Relaxed structures: amorphous Ta62Zr27Si6Ba5 oxide

A learned potential made each cell by melting and quenching, and DFT then relaxed it at 0 K.

A cell of the glass, with its volume free (Ba2O67Si2Ta18Zr8), relaxed in r2SCAN+rVV10:
97
Lattice="10.9804 0 0 0 10.9804 0 0 0 10.9804" pbc="T T T"
O 5.489 1.561 0.02
O 6.361 6.683 0.033
O 8.696 2.909 0.281
O 3.384 7.067 0.337
O 10.703 5.446 0.499
O 8.992 7.977 0.553
Ta 9.14 9.981 0.583
O 2.379 9.951 0.709
O 6.046 9.566 0.797
O 7.914 0.484 0.96
Zr 0.898 3.888 1.158
Ta 10.637 7.202 1.175
Ta 5.964 0.414 1.276
O 2.01 1.981 1.432
O 10.355 0.595 1.481
O 10.781 9.243 1.676
O 2.385 4.871 2.142
Ta 3.134 6.576 2.078
O 4.165 0.189 2.217
Zr 8.77 2.265 2.17
Si 2.96 10.041 2.203
O 7.118 3.722 2.252
O 1.35 7.368 2.273
O 10.24 3.723 2.549
O 4.502 2.905 2.659
O 3.565 8.676 2.775
O 8.705 9.864 2.764
O 6.643 1.417 2.905
O 4.811 6.367 2.969
Ta 2.996 1.807 3.071
O 10.103 6.564 3.108
O 1.824 10.906 3.06
Si 6.056 2.968 3.211
Ta 10.652 10.491 3.191
O 6.205 8.563 3.578
O 10.274 1.321 3.681
O 1.85 2.754 4.128
Zr 9.543 4.711 4.317
O 7.628 5.651 4.329
Zr 0.775 7.118 4.32
O 8.568 2.861 4.42
Ta 4.614 7.713 4.361
O 0.491 9.184 4.369
Ta 7.605 9.511 4.352
O 2.794 6.976 4.451
O 3.879 1.019 4.71
O 5.915 3.403 4.754
O 0.536 5.205 4.866
O 9.413 10.42 4.983
O 6.557 10.829 5.074
Ta 9.671 1.643 5.541
O 4.404 9.268 5.611
O 7.962 8.195 5.662
Zr 1.66 3.822 5.867
O 3.62 4.39 5.863
O 5.407 6.968 5.925
O 10.578 3.185 6.013
Ta 7.461 6.301 6.009
Ta 4.846 0.265 6.095
O 0.305 0.552 6.157
O 10.924 7.571 6.192
O 9.144 5.638 6.348
Ta 10.704 9.437 6.281
Ta 5.218 3.714 6.525
O 8.422 1.047 6.817
O 5.478 1.876 6.903
O 2.27 2.246 7.099
O 6.587 4.88 7.06
O 1.313 9.619 7.176
O 3.539 10.868 7.416
Zr 4.716 8.424 7.595
O 9.355 9.611 7.63
O 6.174 10.263 7.591
Ta 1.622 0.513 7.795
O 1.542 4.577 7.821
O 3.001 7.656 8.207
Ta 7.893 10.72 8.193
O 6.435 7.647 8.382
O 4.436 3.82 8.466
Ba 10.658 6.152 8.529
O 10.961 1.324 8.602
O 9.294 3.934 8.772
Ta 2.646 3.445 8.895
O 8.023 1.252 9.295
O 1.727 10.299 9.396
O 2.39 1.625 9.506
Ta 9.581 2.387 9.605
O 4.611 8.959 9.656
O 7.854 9.597 9.887
Zr 2.515 8.466 9.992
Ta 6.324 8.296 10.257
O 10.299 10.535 10.27
O 2.232 4.247 10.493
Ba 6.421 4.133 10.586
O 0.711 7.693 10.567
O 0.171 2.528 10.782
Zr 1.081 0.607 10.878

A cell of the glass, with its volume free (BaO71Si2Ta20Zr8), relaxed in r2SCAN+rVV10:
102
Lattice="11.296 0 0 0 11.296 0 0 0 11.296" pbc="T T T"
Ta 7.503 0.81 0.002
O 9.709 9.076 0.032
O 5.79 1.657 0.113
Zr 5.315 6.074 0.167
O 11.286 11.249 0.341
O 6.838 4.526 0.355
Ba 2.064 4.007 0.779
O 3.242 6.381 0.848
Ta 8.474 7.809 0.755
O 2.346 1.34 0.862
O 4.357 10.946 0.859
O 5.085 8.189 1.001
O 0.58 6.185 1.165
Ta 5.871 9.884 1.195
O 8.342 2.211 1.361
Ta 1.918 7.582 1.353
Ta 8.417 4.131 1.5
O 9.149 6.314 1.689
O 7.435 11.185 1.725
Ta 0.809 0.655 1.904
O 7.414 8.648 1.967
O 5.671 6.035 2.221
O 4.308 3.444 2.524
O 1.562 10.48 2.616
O 10.427 0.885 2.719
O 10.039 4.24 2.746
O 2.977 8.267 2.833
Ta 10.883 6.259 2.928
O 0.403 7.995 2.851
O 7.238 4.248 3.02
O 1.464 2.216 3.057
O 5.298 9.874 3.139
Zr 4.972 7.657 3.18
Zr 8.466 0.986 3.251
Ta 5.336 4.503 3.487
O 6.347 1.223 3.643
O 0.993 5.414 3.817
O 4.024 5.962 4.064
Zr 1.684 9.325 4.301
O 8.688 10.594 4.333
Ta 5.175 0.069 4.391
O 9.638 6.299 4.433
O 6.487 7.4 4.485
O 8.794 2.395 4.589
Zr 9.843 3.962 4.829
Ta 1.803 2.264 4.88
O 3.796 1.237 4.959
O 2.803 3.839 5.225
O 1.988 7.58 5.153
O 11.183 9.36 5.205
O 3.49 10.001 5.204
O 1.425 0.342 5.259
O 5.696 3.942 5.306
O 0.165 2.952 5.447
Ta 2.415 5.78 5.354
Zr 7.906 6.813 5.67
Ta 9.58 9.96 5.811
O 6.271 10.739 5.761
O 8.329 4.745 6.045
O 0.879 5.469 6.514
O 8.685 8.458 6.467
Ta 2.84 11.24 6.591
O 3.654 6.265 6.755
Ta 6.664 4.078 6.922
O 9.793 0.036 7.033
O 6.423 6.175 6.995
O 2.519 1.875 7.139
O 7.301 2.33 7.126
Si 5.961 10.408 7.344
O 5.867 8.798 7.46
O 1.762 10.054 7.497
O 4.488 11.074 7.546
Ta 4.856 7.226 7.863
O 5.064 3.849 8.073
Zr 8.583 1.151 8.191
O 10.011 5.776 8.161
O 7.128 11.049 8.204
O 9.865 2.779 8.26
Ta 0.695 5.699 8.393
Ta 3.251 3.04 8.468
O 2.404 4.704 8.537
O 3.473 8.352 8.647
O 7.532 4.453 8.828
O 1.054 7.417 8.978
Ta 9.473 4.293 9.237
O 4.628 1.823 9.331
Ta 1.869 9.189 9.281
O 0.035 9.913 9.414
O 5.178 6.476 9.478
O 0.149 4.5 9.746
O 7.801 2.159 9.925
O 2.865 10.84 9.889
O 2.383 2.364 9.966
Zr 6.025 3.349 10.018
O 9.148 0.104 10.179
Si 10.378 10.392 10.607
Ta 3.656 0.901 10.842
O 4.443 4.302 10.793
O 6.651 10.424 10.824
O 7.244 7.1 10.957
O 9.361 4.278 11.138
O 1.843 8.756 11.227

A cell of the glass, with its volume free (Ba2O67Si2Ta18Zr8), relaxed in r2SCAN+rVV10:
97
Lattice="11.014 0 0 0 11.014 0 0 0 11.014" pbc="T T T"
O 5.148 7.467 0.084
Ta 9.032 2.251 0.212
Ta 9.366 5.649 0.329
O 0.035 4.871 0.384
O 10.307 0.48 0.453
Zr 6.865 8.27 0.526
O 1.199 8.905 0.498
Ta 10.38 9.591 0.466
Ta 6.376 0.387 0.584
O 2.058 0.572 0.596
Zr 0.894 2.128 0.681
O 9.974 7.475 0.837
O 3.845 9.71 0.836
O 4.172 3.673 1.231
O 7.454 1.873 1.569
O 7.143 10.133 1.661
O 10.036 2.525 1.752
Ta 5.77 2.997 1.966
O 5.12 0.868 2.102
O 9.039 5.534 2.223
O 9.868 9.608 2.261
O 1.629 2.761 2.37
O 6.645 4.56 2.447
O 7.391 7.689 2.503
Ta 3.381 9.416 2.636
O 3.076 7.63 2.672
Zr 9.592 7.635 2.892
O 1.567 10.057 2.938
O 1.788 5.307 3.174
O 5.171 9.495 3.344
Si 1.786 3.744 3.607
Ba 9.254 0.9 3.824
O 5.772 2.445 3.81
Ta 7.966 5.151 3.848
O 0.409 7.787 3.813
Ta 5.251 0.595 4.093
O 3.29 3.464 4.218
O 3.447 10.987 4.186
Ta 2.093 6.807 4.278
Zr 6.805 8.623 4.321
O 9.394 6.238 4.546
O 8.76 8.674 4.601
O 8.163 3.595 4.699
O 6.828 10.807 4.682
O 0.649 3.639 4.76
O 6.679 6.303 4.796
Ta 1.538 10.431 4.793
O 1.042 1.168 4.933
O 3.787 6.212 5.096
O 2.699 8.667 5.085
Si 3.924 3.128 5.645
O 10.89 9.891 5.601
O 4.623 1.627 5.804
O 1.123 6.459 5.849
Zr 10.546 7.724 5.852
O 5.481 8.193 5.92
O 5.026 4.204 6.184
Ta 5.304 6.164 6.196
O 9.753 1.937 6.295
Ta 0.434 2.608 6.381
O 2.673 2.815 6.655
O 2.202 10.407 6.76
Zr 3.708 8.867 6.978
Ba 7.277 2.787 7.087
O 9.149 7.131 7.123
O 4.541 10.583 7.276
Ta 3.311 1.049 7.604
O 0.261 4.035 7.588
O 6.814 5.666 7.613
O 0.506 8.485 7.562
O 6.943 0.387 7.728
O 1.108 1.221 7.69
O 4.309 6.896 7.72
Ta 0.257 10.321 7.749
O 9.42 10.416 8.016
Ta 8.072 6.707 8.529
O 7.243 8.425 8.469
O 4.414 2.364 8.558
Ta 7.703 10.294 8.89
O 3.183 8.762 9.142
O 3.052 0.387 9.309
O 9.709 5.733 9.315
Zr 0.624 4.646 9.443
O 2.032 6.009 9.637
O 0.615 10.253 9.589
O 4.662 4.899 9.738
Zr 3.821 6.818 9.711
O 10.523 2.69 10.092
O 7.894 0.857 10.273
O 2.149 3.221 10.278
Ta 4.076 3.264 10.258
O 6.149 10.025 10.28
O 7.745 6.686 10.547
O 8.757 9.287 10.501
Ta 2.426 10.039 10.536
O 5.568 2.173 10.963
O 8.309 3.989 10.978

A cell of the glass, with its volume free (BaO71SiTa20Zr9), relaxed in r2SCAN+rVV10:
102
Lattice="11.1588 0 0 0 11.1588 0 0 0 11.1588" pbc="T T T"
Ta 10.643 4.883 0.028
O 8.485 4.448 0.233
Zr 7.485 2.699 0.316
O 5.508 3.107 0.3
Zr 7.782 6.467 0.264
O 11.132 2.967 0.43
O 9.974 6.774 0.353
O 8.954 1.194 0.712
O 8.184 8.473 0.946
O 0.909 9.052 1.033
O 1.073 0.602 1.165
Ta 10.117 8.614 1.189
Ta 2.35 10.476 1.611
O 7.067 10.821 1.592
Ta 6.327 9.101 1.683
O 6.319 6.999 1.816
O 10.735 4.904 2.017
O 7.287 2.294 2.416
O 8.424 6.036 2.412
O 4.552 9.215 2.448
O 9.705 10.132 2.399
O 3.5 0.606 2.484
Ta 8.695 0.579 2.543
Zr 0.269 3.022 2.611
O 10.552 7.656 2.836
O 2.187 2.956 2.95
O 10.132 1.628 3.17
O 2.121 9.45 3.298
O 3.262 6.611 3.482
Ta 10.062 5.97 3.598
Ta 7.06 6.848 3.647
O 7.066 8.807 3.553
Ta 3.397 1.818 3.915
O 4.52 3.543 3.95
O 6.251 5.023 3.908
Ta 3.606 8.388 3.96
Ta 6.528 3.01 4.069
O 7.862 0.337 4.286
O 5.414 1.274 4.305
O 10.923 4.282 4.268
O 8.309 3.602 4.455
O 5.303 7.208 4.588
Ta 4.349 5.41 4.709
O 2.017 1.045 4.843
O 8.585 6.544 4.778
O 0.208 6.624 4.943
Ba 11.104 9.267 5.048
O 4.715 9.738 5.168
O 2.58 4.921 5.277
Ta 6.43 10.673 5.26
O 2.676 8.323 5.68
Ta 0.823 5.008 5.898
O 6.533 2.991 6.057
O 7.449 9.479 6.235
O 3.687 2.463 6.278
O 0.684 3.178 6.315
Zr 8.597 3.783 6.432
O 4.911 5.402 6.474
O 10.04 5.218 6.734
O 6.098 0.517 6.801
O 0.093 0.39 6.946
Zr 1.716 1.624 6.918
O 3.03 0.031 7.015
Ta 3.558 9.485 7.002
O 9.14 2.03 7.116
O 9.69 8.072 7.153
Ta 5.193 2.152 7.298
O 7.547 4.935 7.644
O 1.15 5.821 7.618
O 6.647 7.395 7.651
Si 9.957 0.832 7.808
Ta 7.994 8.693 7.975
O 9.044 10.666 8.074
Ta 5.921 5.714 8.245
Ta 10.19 6.507 8.247
O 5.016 9.435 8.155
O 2.445 8.933 8.428
O 5.432 3.667 8.505
O 1.483 2.449 8.803
O 4.229 6.798 8.776
O 4.404 1.45 8.905
O 0.346 7.467 9.24
Zr 2.297 6.139 9.332
O 8.679 7.199 9.26
O 10.224 1.251 9.404
O 10.117 4.924 9.359
O 7.448 9.573 9.537
O 1.258 11.082 9.647
O 3.359 4.496 9.755
O 7.348 1.512 9.901
Zr 4.25 8.611 9.859
O 6.404 5.852 10.089
Zr 1.113 9.151 10.109
Zr 8.593 11.112 10.134
Ta 4.193 2.914 10.153
Ta 0.972 1.601 10.391
O 2.591 7.652 10.612
O 10.188 9.638 10.655
O 1.205 5.353 10.882
O 2.742 2.112 11.048
O 5.707 8.635 11.134
O 3.165 10.039 11.143

A cell of the glass, with its volume free (Ba2O67Si2Ta18Zr8), relaxed in r2SCAN+rVV10:
97
Lattice="11.1259 0 0 0 11.1259 0 0 0 11.1259" pbc="T T T"
O 5.636 6.309 0.048
O 0.712 5.952 0.505
O 8.794 1.84 0.643
O 6.295 3.504 0.712
O 8.442 6.151 0.734
O 3.009 7.188 0.679
Ta 6.365 10.267 0.748
O 1.348 0.98 1
O 10.037 4.18 1.423
Ba 3.759 2.193 1.485
Ta 5.927 5.276 1.531
O 7.639 8.995 1.467
Zr 10.783 2.273 1.605
Ta 2.249 5.442 1.6
O 2.836 9.902 1.602
O 1.504 3.759 1.86
Ta 7.385 2.41 1.965
O 10.398 0.061 2.09
O 7.618 0.252 2.132
O 4.193 4.998 2.21
O 9.924 8.586 2.191
Ta 8.365 7.314 2.254
O 5.257 10.321 2.277
O 7.464 4.262 2.697
O 6.606 6.68 2.662
Ta 9 10.145 2.791
Zr 1.333 10.881 2.762
O 5.885 1.986 2.932
O 9.123 2.416 3.075
O 1.655 6.493 3.142
O 9.511 6.173 3.266
O 0.667 1.673 3.389
Ta 9.303 4.342 3.592
Ta 4.028 9.718 3.569
O 3.016 0.372 3.653
O 1.993 9.088 3.841
O 4.523 7.927 3.883
O 8.055 8.385 4.036
O 11.047 4.028 4.262
Si 1.465 7.592 4.341
O 9.608 10.304 4.587
O 11.096 7.97 4.908
O 5.122 10.152 5.003
Ta 0.859 2.581 5.108
Ba 4.937 1.715 5.275
O 2.549 3.076 5.287
O 8.477 4.368 5.267
Zr 5.957 8.054 5.337
O 2.341 7.071 5.625
Ta 9.412 8.583 5.623
O 1.017 0.694 5.768
O 6.613 6.19 5.751
Si 8.011 5.584 6.249
O 9.088 6.782 6.153
O 7.487 9.184 6.28
O 2.753 9.557 6.641
O 10.951 2.957 6.809
O 6.358 2.891 6.943
O 4.909 7.887 7.044
Ta 2.036 0.062 7.175
Ta 2.892 7.706 7.336
O 3.699 0.935 7.528
O 9.691 9.075 7.498
O 8.047 4.955 7.752
O 1.169 7.656 8.123
Zr 7.675 9.855 8.142
O 8.789 0.462 8.18
O 0.896 10.318 8.347
O 3.5 6.19 8.374
O 5.922 10.876 8.367
Ta 6.822 3.688 8.459
O 1.771 4.166 8.482
O 1.455 1.553 8.614
Ta 0.293 3.128 8.59
O 5.639 5.153 8.935
O 7.073 8.148 9.014
Zr 10.936 8.646 9.144
Zr 3.64 4.418 9.245
O 3.606 8.485 9.224
Ta 4.688 0.774 9.26
O 4.859 2.687 9.251
Zr 5.383 7.283 9.313
O 7.9 2.531 9.462
O 10.294 4.389 9.565
Ta 8.956 0.925 9.993
O 10.002 7.168 10.047
O 3.161 11.091 10.084
Zr 1.022 0.252 10.215
O 10.787 1.954 10.246
O 10.273 10.541 10.196
O 7.705 10.655 10.409
O 1.273 9.218 10.631
Ta 10.134 5.554 11.032
O 5.526 0.744 11.063
O 3.106 4.518 11.059
Ta 3.093 8.865 11.106
O 5.179 9.029 11.052

A cell of the glass, with its volume free (BaO71Si2Ta20Zr8), relaxed in r2SCAN+rVV10:
102
Lattice="11.27 0 0 0 11.27 0 0 0 11.27" pbc="T T T"
O 7.814 1.371 0.005
Ta 9.477 2.296 0.022
O 8.084 8.248 0.091
O 5.499 2.873 0.332
O 9.502 6.237 0.393
Zr 7.179 6.447 0.353
O 10.861 3.506 0.593
O 5.279 5.643 0.923
O 11.232 9.774 0.857
Ta 11.133 5.348 1.018
O 0.369 7.357 1.051
Ta 0.486 0.34 1.179
O 4.239 0.252 1.156
Ta 4.289 3.947 1.346
Ta 6.863 2.221 1.437
O 5.154 8.364 1.377
O 8.508 3.187 1.619
Ta 1.788 8.532 1.572
O 10.144 1.23 1.798
O 2.099 10.443 1.85
Zr 5.853 10.171 1.884
O 3.397 2.491 2.141
O 1.354 5.179 2.222
O 7.111 6.656 2.422
O 6.576 0.809 2.608
O 1.273 1.264 2.644
O 2.891 7.394 2.563
Zr 4.956 6.877 2.658
Ta 3.163 0.725 2.788
O 10.127 4.882 2.812
O 5.917 3.312 2.861
O 7.486 9.459 2.884
O 3.976 5.068 2.962
Zr 9.803 2.793 3.501
O 9.609 7.493 3.453
O 1.015 8.834 3.548
O 4.457 10.421 3.477
Ta 7.785 7.905 3.844
Ta 2.268 5.489 3.916
O 4.323 1.463 4.234
O 8.058 2.367 4.208
O 5.738 7.696 4.38
Ta 6.183 2.134 4.468
Ta 10.023 5.875 4.509
O 2.256 3.855 4.617
O 2.368 11.265 4.698
O 0.64 6.129 4.819
O 10.709 1.622 4.939
O 8.127 6.13 5.034
O 9.976 4.078 5.131
Ta 1.417 9.6 5.132
O 3.408 6.558 5.182
O 6.314 0.341 5.339
Ta 4.365 10.968 5.436
O 8.047 8.643 5.629
O 3.277 9.251 5.655
O 11.101 10.444 5.679
O 5.733 3.026 6.024
Si 10.4 0.561 6.117
Ta 4.579 7.69 6.16
O 5.47 9.533 6.342
O 8.873 0.289 6.436
Ba 0.798 3.439 6.496
O 10.089 6.649 6.606
O 1.137 8.406 6.709
Zr 7.39 10.279 6.745
O 4.174 0.993 6.847
O 5.936 6.593 6.84
Zr 7.893 6.825 7.011
O 11.151 1.065 7.533
Ta 0.272 7.118 7.681
Ta 4.926 2.58 7.835
O 1.336 5.611 7.993
O 3.867 7.83 7.959
O 3.6 3.832 8.134
O 8.28 5.267 8.182
O 7.755 8.526 8.163
O 6.584 3.23 8.543
O 6.994 10.937 8.581
O 2.203 0.018 8.864
O 1.326 2.9 9.11
Ta 0.817 1.14 9.23
Si 7.791 4.108 9.189
O 10.907 7.769 9.294
O 4.617 1.574 9.413
O 9.082 3.163 9.636
Ta 2.326 4.706 9.605
O 4.428 9.821 9.61
Ta 4.186 7.962 9.839
O 3.442 6.165 9.862
Ta 7.423 9.591 9.863
O 6.02 7.636 10.111
O 9.242 9.927 10.062
Zr 3.728 0.189 10.399
O 10.676 0.91 10.603
O 7.313 4.788 10.573
O 0.858 5.333 10.613
O 1.779 0.926 11.121
Zr 10.086 8.308 11.107
O 3.079 3.925 11.163
O 2.739 8.46 11.193
O 6.441 10.434 11.261
